Relaxed structures from a DFT study of Ba on Ta's site in Ta2O5 (C2/c)

They can include metastable forms and reference structures, such as a clean host or a free molecule. Learned potentials proposed many of the starting structures, and made any amorphous part.

A periodic cell (BaO120Ta47, charge -3), relaxed in r2SCAN:
168
Lattice="-12.8228 0 -0.0563 -3.7247 7.3006 -10.7666 -3.7247 -7.3006 -10.7666" pbc="T T T"
O -8.391 0.024 -20.341
O -10.783 -0.314 -19.47
O -13.228 0.239 -19.011
O -16.022 -0.267 -18.726
O -12.089 -2.102 -18.187
O -18.453 0.329 -17.882
Ta -10.236 -1.173 -17.632
Ta -16.691 1.255 -17.581
O -8.449 -0.495 -17.497
Ta -13.124 1.22 -17.452
Ta -6.671 -1.208 -17.362
O -14.869 1.931 -17.437
O -11.245 0.351 -16.875
O -17.643 -2.105 -16.842
O -17.667 2.833 -16.835
O -7.342 -2.721 -16.282
O -13.731 -0.284 -16.32
O -7.333 2.177 -16.294
O -10.242 -2.164 -16.065
O -16.603 0.282 -15.966
O -10.238 2.7 -16.039
O -12.734 -2.79 -15.526
O -12.731 2.069 -15.503
O -6.341 -0.375 -15.383
Ta -10.89 -3.656 -14.929
Ta -17.288 -1.218 -14.922
Ta -10.888 1.188 -14.945
Ta -17.312 3.679 -14.897
O -9.114 -4.368 -14.83
O -15.523 -1.953 -14.841
O -9.102 0.494 -14.841
O -15.546 2.937 -14.82
Ta -13.755 3.607 -14.777
Ta -7.335 -3.669 -14.696
Ta -13.746 -1.254 -14.74
Ta -7.334 1.208 -14.728
O -11.902 -0.335 -14.215
O -11.889 4.479 -14.213
O -5.516 -2.775 -14.121
O -5.493 2.107 -14.125
O -14.31 -4.406 -13.871
O -14.381 5.106 -13.688
O -8.032 -2.149 -13.616
O -14.439 0.276 -13.642
O -8.002 2.714 -13.612
O -17.361 -5.102 -13.388
O -10.874 -2.693 -13.366
O -10.874 2.129 -13.361
O -17.313 -0.271 -13.336
O -17.32 4.666 -13.346
O -13.353 -2.01 -12.868
O -7.041 -4.501 -12.768
O -7.005 0.36 -12.768
O -13.396 2.748 -12.826
O -7.015 5.252 -12.759
Ta -11.62 -6.076 -12.221
O -9.868 -5.313 -12.169
Ta -5.13 -3.613 -12.178
O -16.255 -2.777 -12.207
Ta -11.6 -1.201 -12.241
O -9.799 -0.472 -12.162
Ta -5.157 1.233 -12.197
Ta -11.54 3.629 -12.243
O -9.774 4.366 -12.15
Ta -8.099 -6.028 -12.073
Ta -14.511 -3.672 -12.121
Ta -14.424 1.229 -12.069
O -16.205 1.939 -12.144
Ta -14.386 6.069 -12.094
Ta -5.159 6.175 -12.139
Ta -8.042 -1.182 -12.05
Ta -7.999 3.687 -12.043
O -15.291 -5.168 -11.626
O -12.524 5.146 -11.594
O -12.644 -4.539 -11.468
O -6.197 -2.09 -11.451
O -12.588 0.364 -11.491
O -6.19 2.767 -11.46
O -15.108 4.522 -11.014
O -8.714 -2.664 -10.919
O -15.075 -0.267 -10.921
O -8.691 2.167 -10.934
O -8.749 7.044 -10.947
O -11.53 -7.032 -10.658
O -11.584 -2.142 -10.678
O -11.553 2.686 -10.654
O -5.189 5.048 -10.693
O -5.152 -4.627 -10.621
O -5.177 0.289 -10.616
O -13.906 6.688 -10.292
O -7.815 -5.187 -10.15
O -14.143 -2.825 -10.15
O -7.681 -0.335 -10.097
O -14.079 2.098 -10.114
O -7.683 4.527 -10.097
Ba -15.401 -6.16 -9.477
Ta -6.005 -6.105 -9.545
O -10.498 -4.336 -9.454
Ta -12.294 -3.667 -9.529
Ta -5.859 -1.227 -9.522
Ta -12.249 1.205 -9.541
Ta -5.84 3.62 -9.519
O -10.478 5.284 -9.485
Ta -12.253 6.069 -9.525
O -4.075 -1.893 -9.439
Ta -15.104 -1.257 -9.36
O -10.472 0.485 -9.447
Ta -8.705 1.208 -9.363
O -4.053 2.943 -9.388
Ta -15.096 3.659 -9.396
Ta -8.752 6.066 -9.377
Ta -8.743 -3.629 -9.341
O -6.859 -2.776 -8.78
O -13.269 -0.325 -8.81
O -6.852 2.084 -8.781
O -13.241 4.486 -8.797
O -13.1 -5.118 -8.627
O -9.361 2.717 -8.274
O -3.084 -4.138 -8.226
O -9.377 -2.126 -8.232
O -2.958 0.283 -8.214
O -2.886 5.199 -8.23
O -12.237 -2.609 -8
O -12.243 2.149 -7.956
O -5.835 4.635 -7.981
O -5.801 -5.133 -7.938
O -5.841 -0.267 -7.947
O -8.366 -4.538 -7.442
O -14.734 -1.973 -7.383
O -8.343 0.359 -7.416
O -14.759 2.79 -7.428
Ta -6.478 -3.646 -6.853
Ta -12.919 3.666 -6.852
Ta -12.9 -1.174 -6.843
Ta -6.509 1.228 -6.826
O -11.141 4.373 -6.765
O -11.123 -0.451 -6.731
O -4.732 1.946 -6.741
Ta -9.364 3.671 -6.689
Ta -2.962 -3.546 -6.584
O -4.782 -2.849 -6.611
Ta -9.356 -1.18 -6.638
Ta -2.957 1.242 -6.644
O -7.532 -2.089 -6.099
O -13.923 0.383 -6.103
O -7.515 2.781 -6.114
O -10.039 -2.716 -5.577
O -10.012 2.11 -5.65
O -3.606 -0.258 -5.522
O -12.897 -2.133 -5.267
O -6.496 0.262 -5.264
O -12.908 2.709 -5.277
O -9.006 -0.339 -4.727
O -2.61 2.097 -4.697
O -2.586 -2.716 -4.596
Ta -13.588 1.202 -4.171
Ta -7.198 -1.248 -4.146
O -5.404 -1.924 -4.023
O -11.806 0.533 -4.04
Ta -10.034 1.287 -3.998
Ta -3.643 -1.199 -3.927
O -8.161 2.081 -3.437
O -1.787 -0.312 -3.341
O -4.355 0.318 -2.888
O -7.204 -0.278 -2.577
O -9.702 0.363 -2.082
O -12.448 -0.514 -1.36
O -2.583 0.376 -0.774

A periodic cell (BaO50Ta19, charge -1), relaxed in r2SCAN:
70
Lattice="6.4114 -7.3006 0.0282 -7.7548 -2.4335 5.341 -5.068 -7.3006 -5.3974" pbc="T T T"
Ta -0.813 -13.495 -4.05
Ta -3.606 -10.934 -4.038
O -5.72 -7.135 -3.975
O -1.724 -10.157 -3.4
O -1.912 -14.972 -3.26
O -4.257 -9.455 -2.893
O 1.972 -11.708 -2.802
O -7.149 -10.021 -2.566
O -0.76 -7.625 -2.551
O -0.748 -12.457 -2.475
O -3.232 -11.738 -2.093
O 3.228 -9.379 -1.973
O -3.265 -6.976 -1.894
O -5.994 -12.332 -1.615
Ta -1.284 -10.904 -1.454
Ta -7.799 -8.574 -1.464
Ta -1.509 -6.122 -1.507
Ta -4.034 -13.198 -1.314
Ta 2.188 -10.928 -1.257
Ta -4.262 -8.495 -1.312
O -6.065 -7.819 -1.301
O 0.323 -5.417 -1.323
O 0.399 -10.129 -1.235
Ta 2.07 -6.076 -1.21
O -8.756 -11.939 -0.79
O -2.414 -9.402 -0.721
O -2.445 -4.526 -0.66
O -2.555 -14.316 -0.638
O -5.946 -13.458 -0.609
O 3.904 -7.011 -0.643
O 1.425 -2.845 -0.289
O -4.933 -5.154 -0.175
O -4.881 -10.031 -0.146
O 1.431 -7.591 -0.067
O -7.946 -14.487 0.134
O -1.445 -11.909 0.092
O -7.811 -9.482 0.13
O -1.399 -7.04 0.148
O -1.422 -2.218 0.126
O -10.211 -10.401 0.532
O -3.917 -12.574 0.687
Ba -11.509 -8.316 0.71
O -3.924 -7.695 0.683
O 2.351 -5.25 0.712
O -3.924 -2.77 0.777
Ta -8.502 -11.012 1.206
Ta -2.076 -8.552 1.186
Ta -2.095 -3.719 1.24
O -6.676 -11.687 1.277
O -6.695 -6.819 1.316
Ta -8.448 -6.066 1.313
O -0.333 -9.306 1.39
Ta -4.916 -6.125 1.371
O -0.31 -4.366 1.361
Ta -4.939 -10.952 1.451
Ta 1.435 -8.583 1.483
O -3.088 -10.07 2.024
O -3.07 -5.278 1.977
O -9.365 -7.549 2.081
O -5.558 -4.637 2.47
O -5.653 -9.5 2.555
O 0.733 -7.089 2.726
O -2.031 -7.615 2.806
O -8.396 -5.037 2.821
O -4.564 -7.016 3.375
O -4.624 -2.125 3.419
Ta -2.756 -6.206 3.927
Ta -2.732 -10.886 3.994
O -0.915 -10.199 4.124
Ta -5.571 -3.731 4.091

A periodic cell (BaO50Ta19, charge +1, net moment 2 μB), relaxed in HSE06:
70
Lattice="6.4114 -7.3006 0.0282 -7.7548 -2.4335 5.341 -5.068 -7.3006 -5.3974" pbc="T T T"
Ta -0.775 -13.48 -4.157
Ta -3.419 -10.645 -4.179
O -5.642 -7.007 -4.027
O 1.656 -11.349 -3.654
O -1.615 -10.176 -3.41
O -1.889 -14.937 -3.256
O -4.266 -9.399 -2.941
O 1.892 -12.02 -2.692
O -0.744 -12.452 -2.558
O -7.177 -10.02 -2.554
O -0.85 -7.592 -2.619
O -3.216 -11.655 -2.19
O 3.139 -9.463 -1.997
O -3.302 -6.964 -1.887
Ta -1.28 -10.948 -1.491
Ta -7.835 -8.537 -1.534
Ta -1.553 -6.115 -1.528
O 0.289 -5.463 -1.377
Ta -4.089 -12.988 -1.317
O -5.979 -12.787 -1.289
O 0.473 -10.234 -1.308
Ta -4.265 -8.502 -1.339
O -6.1 -7.877 -1.298
Ta 2.055 -5.989 -1.195
O -8.778 -11.95 -0.875
Ta 2.242 -10.719 -0.81
O -2.415 -9.419 -0.768
O -2.647 -14.277 -0.662
O 3.914 -7.019 -0.67
O -2.44 -4.487 -0.618
O 1.319 -3.012 -0.565
O -4.891 -10.051 -0.181
O -4.874 -5.148 -0.2
O -7.751 -14.478 0.016
O -1.519 -11.936 0.028
O 1.442 -7.483 0.004
O -8.102 -9.405 0.102
O -1.435 -7.04 0.112
O -1.468 -2.224 0.11
Ba -11.306 -8.52 0.373
O -4.01 -12.578 0.639
O -10.415 -10.819 0.569
O -3.937 -7.729 0.634
O 2.462 -5.085 0.611
O -3.982 -2.679 0.829
Ta -2.083 -8.558 1.13
O -6.709 -11.587 1.232
Ta -8.498 -10.962 1.156
O -6.718 -6.796 1.249
Ta -8.499 -6.108 1.25
O -0.335 -9.28 1.315
Ta -4.926 -6.187 1.331
Ta -1.872 -3.756 1.293
O -0.129 -4.289 1.405
Ta -4.949 -10.85 1.46
Ta 1.314 -8.374 1.598
O -2.972 -5.261 1.94
O -3.116 -10.092 2.01
O -9.476 -7.523 2.065
O -5.539 -4.623 2.31
O -5.65 -9.475 2.575
O -8.485 -5.048 2.735
O -2.057 -7.654 2.754
O 0.679 -7.032 2.775
O -4.585 -6.993 3.262
O -4.728 -2.134 3.42
Ta -2.687 -6.185 3.849
Ta -2.718 -10.91 3.952
Ta -5.555 -3.878 3.969
O -7.333 -2.99 4.043

A periodic cell (BaO50Ta19, net moment 1 μB), relaxed in HSE06:
70
Lattice="6.4114 -7.3006 0.0282 -7.7548 -2.4335 5.341 -5.068 -7.3006 -5.3974" pbc="T T T"
Ta -0.8 -13.487 -4.147
Ta -3.57 -10.874 -4.097
O -5.688 -7.06 -4.05
O -1.737 -10.109 -3.446
O -1.889 -14.941 -3.315
O 1.788 -11.231 -3.157
O -4.252 -9.432 -2.947
O -0.765 -12.409 -2.59
O -7.19 -10.002 -2.627
O -0.769 -7.585 -2.61
O -4.432 -5.03 -2.519
O -3.249 -11.704 -2.156
O 3.211 -9.393 -1.994
O -3.228 -7.034 -1.876
Ta -1.323 -10.916 -1.499
Ta -7.81 -8.534 -1.528
Ta -1.516 -6.131 -1.535
Ta -4.084 -13.107 -1.361
Ta -4.263 -8.513 -1.352
O -6.068 -7.835 -1.363
O 0.317 -5.426 -1.367
O -5.969 -12.885 -1.259
Ta 2.067 -6.051 -1.252
O 0.393 -10.192 -1.245
Ta 2.191 -10.824 -1.097
O -8.779 -11.935 -0.824
O -2.422 -9.417 -0.753
O -2.625 -14.329 -0.673
O 3.923 -6.997 -0.691
O -2.459 -4.512 -0.674
O 1.392 -2.819 -0.341
O -4.885 -10.059 -0.207
O 1.446 -7.54 -0.075
O -4.932 -5.106 -0.099
O -1.526 -11.949 -0.004
O -7.757 -14.467 0.053
O -7.859 -9.441 0.057
O -1.42 -7.029 0.116
O -1.429 -2.225 0.068
Ba -5.149 -15.569 0.443
O -10.24 -10.356 0.462
O -4.007 -12.619 0.621
O -3.942 -7.709 0.647
O 2.412 -5.174 0.624
O -3.956 -2.742 0.653
Ta -8.531 -10.95 1.147
O -6.706 -11.592 1.208
Ta -2.101 -8.53 1.156
Ta -2.026 -3.732 1.223
O -0.338 -9.262 1.326
O -6.729 -6.804 1.264
Ta -8.496 -6.104 1.252
Ta -4.955 -10.909 1.406
Ta -4.942 -6.158 1.375
O -0.273 -4.36 1.389
Ta 1.384 -8.49 1.486
O -3.108 -10.082 1.975
O -3.024 -5.259 1.967
O -9.455 -7.53 2.053
O -5.552 -4.655 2.444
O -5.643 -9.489 2.522
O 0.73 -7.08 2.699
O -8.448 -5.033 2.725
O -2.073 -7.64 2.777
O -4.586 -7.007 3.325
O -4.642 -2.121 3.338
Ta -2.729 -10.897 3.936
Ta -2.728 -6.168 3.893
Ta -5.562 -3.734 4.03
O -0.92 -10.219 4.058

A periodic cell (BaO50Ta19, charge -1), relaxed in HSE06:
70
Lattice="6.4114 -7.3006 0.0282 -7.7548 -2.4335 5.341 -5.068 -7.3006 -5.3974" pbc="T T T"
Ta -0.835 -13.448 -4.085
Ta -3.624 -10.881 -4.006
O -5.797 -7.129 -3.946
O -1.758 -10.112 -3.374
O -1.967 -14.901 -3.263
O -4.264 -9.425 -2.86
O 1.919 -11.666 -2.773
O -7.185 -9.936 -2.594
O -0.81 -7.579 -2.568
O -0.786 -12.407 -2.515
O -3.295 -11.766 -2.103
O 3.167 -9.342 -1.964
O -3.291 -6.968 -1.857
O -4.965 -14.857 -1.519
Ta -1.338 -10.9 -1.452
Ta -1.541 -6.094 -1.472
Ta -7.879 -8.484 -1.441
O -6.066 -12.565 -1.305
Ta -4.296 -8.478 -1.273
O -6.102 -7.835 -1.286
O 0.298 -5.415 -1.283
Ta 2.16 -10.917 -1.229
O 0.345 -10.159 -1.179
Ta 2.057 -6.002 -1.19
Ta -4.239 -13.052 -1.148
O -8.818 -11.944 -0.776
O -2.446 -9.386 -0.699
O -2.56 -14.257 -0.604
O 3.9 -6.958 -0.648
O -2.472 -4.51 -0.645
O 1.388 -2.801 -0.253
O -4.896 -10.039 -0.123
O -4.941 -5.14 -0.138
O 1.444 -7.543 -0.033
O -7.718 -14.445 0.113
O -1.555 -11.892 0.086
O -7.872 -9.461 0.104
O -1.468 -2.208 0.098
O -1.434 -7.033 0.151
O -10.233 -10.389 0.514
O -4.064 -12.608 0.72
O -3.965 -7.677 0.68
O 2.388 -5.165 0.678
Ba -11.527 -8.342 0.849
O -3.94 -2.76 0.757
Ta -8.537 -10.969 1.214
Ta -2.103 -8.532 1.196
O -6.723 -11.651 1.305
O -6.698 -6.775 1.34
Ta -8.443 -6.084 1.288
Ta -2.081 -3.667 1.281
O -0.346 -9.232 1.428
Ta -4.903 -6.093 1.41
O -0.315 -4.333 1.399
Ta -5.014 -10.871 1.512
Ta 1.457 -8.604 1.452
O -3.133 -10.055 2.027
O -3.077 -5.217 2
O -9.365 -7.517 2.117
O -5.585 -4.614 2.483
O -5.7 -9.441 2.568
O 0.639 -7.008 2.644
O -2.19 -7.56 2.761
O -8.471 -5.008 2.769
O -4.626 -6.969 3.387
O -4.615 -2.128 3.371
Ta -2.766 -10.88 3.971
Ta -2.723 -6.131 3.964
O -0.961 -10.226 4.126
Ta -5.608 -3.702 4.089

A periodic cell (BaO50Ta19, charge -2, net moment 1 μB), relaxed in HSE06:
70
Lattice="6.4114 -7.3006 0.0282 -7.7548 -2.4335 5.341 -5.068 -7.3006 -5.3974" pbc="T T T"
Ta -0.835 -13.443 -4.099
Ta -3.621 -10.93 -3.99
O -5.822 -7.168 -3.987
O -1.739 -10.115 -3.389
O -1.911 -14.925 -3.269
O -4.243 -9.429 -2.86
O 1.912 -11.584 -2.752
O -7.165 -9.953 -2.578
O -0.804 -7.582 -2.56
O -0.748 -12.427 -2.518
O -3.256 -11.768 -2.099
O 3.174 -9.338 -1.96
O -3.272 -6.974 -1.825
Ta -1.369 -10.93 -1.464
O -6.089 -12.524 -1.376
Ta -7.862 -8.488 -1.435
Ta -1.515 -6.081 -1.441
Ta -4.297 -13.193 -1.278
Ta -4.281 -8.498 -1.269
O -6.078 -7.842 -1.289
O 0.321 -5.436 -1.28
O -5.067 -14.907 -1.181
Ta 2.132 -10.879 -1.182
O 0.315 -10.16 -1.175
Ta 2.087 -6.049 -1.238
O -8.805 -11.942 -0.786
O -2.441 -9.391 -0.694
O 3.921 -6.955 -0.675
O -2.503 -14.269 -0.626
O -2.475 -4.515 -0.645
O 1.431 -2.793 -0.217
O -4.889 -10.041 -0.122
O 1.477 -7.6 -0.11
O -4.94 -5.133 -0.129
O -7.729 -14.426 0.12
O -1.525 -11.882 0.1
O -7.844 -9.471 0.108
O -1.461 -2.216 0.09
O -1.418 -7.042 0.163
O -10.202 -10.384 0.511
O -4.052 -12.643 0.661
O -3.959 -7.678 0.69
O 2.394 -5.197 0.659
O -3.931 -2.73 0.783
Ba -11.531 -8.394 1.029
Ta -8.52 -10.974 1.224
Ta -2.103 -8.544 1.206
O -6.709 -11.662 1.283
O -6.712 -6.767 1.327
Ta -8.474 -6.085 1.254
Ta -2.113 -3.658 1.288
O -0.34 -9.218 1.448
Ta -4.919 -6.103 1.415
O -0.327 -4.312 1.371
Ta -4.977 -10.95 1.467
Ta 1.433 -8.512 1.475
O -3.122 -10.072 2.007
O -3.083 -5.224 1.995
O -9.341 -7.527 2.136
O 0.791 -6.845 2.431
O -5.672 -9.476 2.533
O -5.581 -4.625 2.497
O -8.489 -5.02 2.749
O -2.179 -7.572 2.764
O -4.621 -6.984 3.366
O -4.607 -2.111 3.377
Ta -2.756 -10.898 3.967
Ta -2.705 -6.128 3.962
Ta -5.588 -3.692 4.092
O -7.364 -2.965 4.089

A periodic cell (BaO50Ta19, charge -3), relaxed in HSE06:
70
Lattice="6.4114 -7.3006 0.0282 -7.7548 -2.4335 5.341 -5.068 -7.3006 -5.3974" pbc="T T T"
O 0.31 -14.621 -4.68
Ta -1.004 -13.388 -4.208
Ta -3.637 -10.913 -3.888
Ba -4.092 -6.282 -3.854
O -1.726 -10.095 -3.365
O -1.888 -14.907 -3.277
O 2.124 -11.41 -2.791
O -4.235 -9.386 -2.802
O -0.635 -12.5 -2.6
O -7.165 -9.953 -2.563
O -0.807 -7.566 -2.523
O -3.191 -11.791 -2.063
O 3.168 -9.231 -1.832
O -3.249 -7.063 -1.628
O -6.078 -12.604 -1.353
Ta -1.405 -11.032 -1.429
Ta -7.857 -8.471 -1.409
O -6.028 -7.831 -1.353
Ta -1.531 -6.091 -1.365
Ta 2 -6.021 -1.341
Ta -4.326 -13.461 -1.208
O 0.305 -10.214 -1.211
O 0.243 -5.352 -1.22
Ta 2.121 -10.843 -1.133
Ta -4.29 -8.596 -1.106
O -8.786 -11.889 -0.75
O 3.723 -6.851 -0.802
O -2.426 -14.261 -0.621
O -2.415 -9.47 -0.604
O -2.52 -4.556 -0.601
O -5.007 -14.922 -0.54
O 1.412 -7.565 -0.136
O -4.959 -5.139 -0.137
O 1.472 -2.716 -0.097
O -4.901 -10.074 -0.027
O -7.824 -14.368 0.135
O -1.423 -11.953 0.129
O -7.78 -9.462 0.117
O -1.427 -2.354 0.062
O -1.415 -7.054 0.244
O -10.161 -10.26 0.524
O -3.942 -12.537 0.711
O 2.365 -5.192 0.658
O -3.972 -7.694 0.784
O -3.919 -2.698 0.79
O -6.709 -11.651 1.325
Ta -8.522 -10.956 1.256
Ta -2.092 -8.568 1.29
Ta -2.126 -3.662 1.312
O -0.327 -9.245 1.448
O -6.742 -6.753 1.405
Ta -8.559 -6.063 1.388
Ta -4.973 -6.087 1.44
O -0.328 -4.309 1.446
Ta 1.405 -8.434 1.476
Ta -4.948 -11.046 1.57
O -3.083 -5.245 2.022
O -3.13 -10.051 2.114
O -9.414 -7.558 2.174
O -5.756 -9.447 2.472
O 0.793 -6.893 2.455
O -5.54 -4.597 2.531
O -8.543 -4.983 2.833
O -2.129 -7.606 2.863
O -4.664 -6.95 3.367
O -4.592 -2.07 3.387
O -0.907 -10.264 4.015
Ta -2.714 -6.09 3.964
Ta -5.563 -3.637 4.129
Ta -2.757 -10.754 4.174

A periodic cell (BaO50Ta19, charge +1, net moment 2 μB), relaxed in DD-RSH-CAM:
70
Lattice="6.4114 -7.3006 0.0282 -7.7548 -2.4335 5.341 -5.068 -7.3006 -5.3974" pbc="T T T"
Ta -0.784 -13.474 -4.169
Ta -3.418 -10.657 -4.169
O -5.654 -6.987 -4.032
O 1.634 -11.346 -3.62
O -1.622 -10.163 -3.406
O -1.89 -14.928 -3.245
O -4.239 -9.401 -2.93
O 1.877 -12.02 -2.689
O -0.757 -12.44 -2.581
O -7.189 -10.011 -2.578
O -0.869 -7.576 -2.647
O -3.22 -11.666 -2.188
O 3.136 -9.475 -2.003
O -3.301 -6.971 -1.883
Ta -1.286 -10.954 -1.502
Ta -7.833 -8.545 -1.545
Ta -1.558 -6.121 -1.534
O 0.29 -5.494 -1.374
Ta -4.086 -12.997 -1.311
O -5.973 -12.822 -1.283
O 0.469 -10.266 -1.302
Ta -4.256 -8.511 -1.331
O -6.094 -7.912 -1.301
Ta 2.057 -5.999 -1.194
O -8.775 -11.96 -0.872
Ta 2.244 -10.722 -0.806
O -2.413 -9.425 -0.758
O 3.917 -7.026 -0.665
O -2.653 -14.283 -0.65
O -2.442 -4.493 -0.611
O 1.338 -2.998 -0.542
O -4.871 -10.045 -0.165
O -4.859 -5.139 -0.179
O -7.762 -14.485 0.003
O -1.537 -11.946 0.005
O 1.461 -7.475 0.021
O -8.105 -9.418 0.078
O -1.444 -7.046 0.098
O -1.482 -2.233 0.092
Ba -11.305 -8.518 0.396
O -4.012 -12.572 0.635
O -10.393 -10.806 0.552
O -3.937 -7.719 0.629
O 2.46 -5.083 0.602
O -3.988 -2.669 0.813
Ta -8.491 -10.96 1.146
Ta -2.093 -8.55 1.126
O -6.704 -11.559 1.236
O -6.72 -6.763 1.246
Ta -8.505 -6.099 1.245
O -0.339 -9.241 1.317
Ta -4.925 -6.185 1.339
Ta -1.876 -3.753 1.284
O -0.131 -4.262 1.406
Ta -4.945 -10.85 1.469
Ta 1.319 -8.368 1.605
O -2.962 -5.252 1.949
O -3.119 -10.084 2.017
O -9.471 -7.504 2.078
O -5.521 -4.638 2.328
O -5.639 -9.483 2.589
O -2.073 -7.646 2.74
O -8.493 -5.033 2.718
O 0.694 -7.035 2.785
O -4.587 -7.002 3.258
O -4.725 -2.138 3.407
Ta -2.688 -6.189 3.849
Ta -2.717 -10.916 3.946
Ta -5.548 -3.875 3.971
O -7.332 -3.018 4.047

A periodic cell (BaO50Ta19, net moment 1 μB), relaxed in DD-RSH-CAM:
70
Lattice="6.4114 -7.3006 0.0282 -7.7548 -2.4335 5.341 -5.068 -7.3006 -5.3974" pbc="T T T"
Ta -0.812 -13.481 -4.154
Ta -3.566 -10.87 -4.089
O -5.703 -7.042 -4.044
O -1.739 -10.099 -3.44
O -1.892 -14.93 -3.304
O 1.793 -11.225 -3.142
O -4.237 -9.441 -2.928
O -0.778 -12.395 -2.611
O -7.202 -9.993 -2.648
O -0.792 -7.575 -2.637
O -4.426 -5.007 -2.507
O -3.255 -11.72 -2.161
O 3.212 -9.398 -1.999
O -3.235 -7.037 -1.875
Ta -1.33 -10.92 -1.508
Ta -7.815 -8.546 -1.536
Ta -1.526 -6.137 -1.545
Ta -4.082 -13.12 -1.354
O -6.069 -7.872 -1.361
O 0.316 -5.466 -1.367
O -5.962 -12.92 -1.254
Ta -4.258 -8.519 -1.343
O 0.388 -10.225 -1.242
Ta 2.07 -6.058 -1.246
Ta 2.192 -10.821 -1.089
O -8.775 -11.951 -0.816
O -2.628 -14.335 -0.665
O -2.42 -9.425 -0.746
O 3.923 -7.005 -0.686
O -2.462 -4.515 -0.667
O 1.408 -2.809 -0.322
O -4.868 -10.051 -0.189
O 1.464 -7.534 -0.058
O -4.913 -5.096 -0.085
O -7.762 -14.48 0.04
O -1.545 -11.96 -0.027
O -7.864 -9.457 0.035
O -1.431 -7.037 0.099
O -1.441 -2.231 0.051
O -10.229 -10.354 0.443
Ba -5.14 -15.578 0.476
O -4.005 -12.61 0.616
O -3.942 -7.699 0.641
O 2.411 -5.165 0.615
O -3.958 -2.732 0.645
Ta -8.527 -10.949 1.135
O -6.703 -11.568 1.215
Ta -2.108 -8.523 1.15
Ta -8.499 -6.096 1.247
Ta -2.03 -3.729 1.214
O -0.339 -9.228 1.325
O -6.726 -6.768 1.261
Ta -4.951 -10.904 1.416
Ta -4.935 -6.151 1.379
O -0.274 -4.328 1.384
Ta 1.385 -8.482 1.497
O -3.11 -10.071 1.982
O -3.018 -5.25 1.976
O -9.446 -7.512 2.065
O -5.633 -9.496 2.537
O -5.537 -4.666 2.459
O 0.741 -7.081 2.708
O -8.456 -5.017 2.705
O -2.087 -7.63 2.759
O -4.584 -7.016 3.319
O -4.641 -2.131 3.323
Ta -2.732 -10.903 3.93
Ta -2.725 -6.175 3.892
Ta -5.561 -3.734 4.032
O -0.921 -10.248 4.06

A periodic cell (BaO50Ta19, charge -1), relaxed in DD-RSH-CAM:
70
Lattice="6.4114 -7.3006 0.0282 -7.7548 -2.4335 5.341 -5.068 -7.3006 -5.3974" pbc="T T T"
Ta -0.846 -13.445 -4.094
Ta -3.623 -10.877 -3.995
O -5.813 -7.108 -3.95
O -1.763 -10.097 -3.368
O -1.971 -14.892 -3.254
O -4.25 -9.429 -2.844
O 1.938 -11.675 -2.749
O -7.199 -9.929 -2.612
O -0.834 -7.562 -2.596
O -0.803 -12.393 -2.54
O -3.302 -11.776 -2.11
O 3.167 -9.349 -1.97
O -3.289 -6.98 -1.846
O -4.95 -14.861 -1.508
Ta -1.343 -10.904 -1.46
Ta -7.878 -8.49 -1.45
Ta -1.548 -6.098 -1.478
O -6.062 -12.6 -1.295
Ta -4.292 -8.489 -1.26
O -6.099 -7.868 -1.287
O 0.298 -5.451 -1.285
Ta 2.162 -10.921 -1.219
O 0.344 -10.191 -1.185
Ta 2.06 -6.007 -1.185
Ta -4.234 -13.061 -1.144
O -8.813 -11.957 -0.77
O -2.445 -9.393 -0.689
O -2.558 -14.268 -0.593
O 3.899 -6.964 -0.643
O -2.475 -4.517 -0.642
O 1.403 -2.789 -0.231
O -4.883 -10.035 -0.106
O -4.926 -5.129 -0.118
O 1.459 -7.533 -0.016
O -7.733 -14.453 0.097
O -1.569 -11.901 0.063
O -7.878 -9.473 0.083
O -1.443 -7.037 0.136
O -1.483 -2.212 0.081
O -10.222 -10.38 0.493
O -4.061 -12.598 0.713
O -3.963 -7.668 0.678
O 2.386 -5.155 0.669
O -3.944 -2.75 0.749
Ba -11.535 -8.348 0.862
Ta -8.539 -10.967 1.203
Ta -2.103 -8.523 1.191
O -6.722 -11.621 1.31
O -6.695 -6.743 1.337
Ta -8.444 -6.08 1.282
Ta -2.088 -3.662 1.272
O -0.346 -9.204 1.421
Ta -4.898 -6.087 1.417
O -0.319 -4.298 1.397
Ta -5.009 -10.868 1.521
Ta 1.461 -8.598 1.459
O -3.135 -10.036 2.039
O -3.076 -5.208 2.004
O -9.362 -7.501 2.129
O -5.571 -4.625 2.502
O -5.688 -9.449 2.581
O -2.184 -7.548 2.746
O 0.65 -7.028 2.674
O -8.483 -4.99 2.747
O -4.624 -6.981 3.381
O -4.616 -2.137 3.362
Ta -2.77 -10.884 3.963
Ta -2.727 -6.138 3.958
Ta -5.607 -3.706 4.092
O -7.372 -2.952 4.096
